Relaxed crystal structures

KAu (Cmcm), relaxed in PBE:
{"group": "Cmcm", "cell": {"a": 4.656, "b": 12.058, "c": 4.839}, "sites": [["Au", "4c", 0, 0.0686, 0.25], ["K", "4c", 0, 0.359, 0.25]]}

K2Au (I4/mmm), relaxed in PBE:
{"group": "I4/mmm", "cell": {"a": 4.112, "c": 15.795}, "sites": [["Au", "2a", 0, 0, 0], ["K", "4e", 0, 0, 0.3802]]}

K7Au6 (I4/mmm), relaxed in PBE:
{"group": "I4/mmm", "cell": {"a": 4.045, "c": 55.928}, "sites": [["K", "2a", 0, 0, 0], ["K", "4e", 0, 0, 0.071], ["K", "4e", 0, 0, 0.1414], ["K", "4e", 0, 0, 0.2116], ["Au", "4e", 0, 0, 0.4642], ["Au", "4e", 0, 0, 0.3926], ["Au", "4e", 0, 0, 0.3205]]}

KAu (Pnma), relaxed in PBE:
{"group": "Pnma", "cell": {"a": 8.683, "b": 4.842, "c": 6.455}, "sites": [["K", "4c", 0.1797, 0.25, 0.1237], ["Au", "4c", 0.0351, 0.25, 0.6145]]}

K8Au7 (Pm-3m), relaxed in PBE:
{"group": "Pm-3m", "cell": {"a": 8.047}, "sites": [["Au", "1b", 0.5, 0.5, 0.5], ["Au", "3c", 0, 0.5, 0.5], ["Au", "3d", 0.5, 0, 0], ["K", "8g", 0.2561, 0.2561, 0.2561]]}
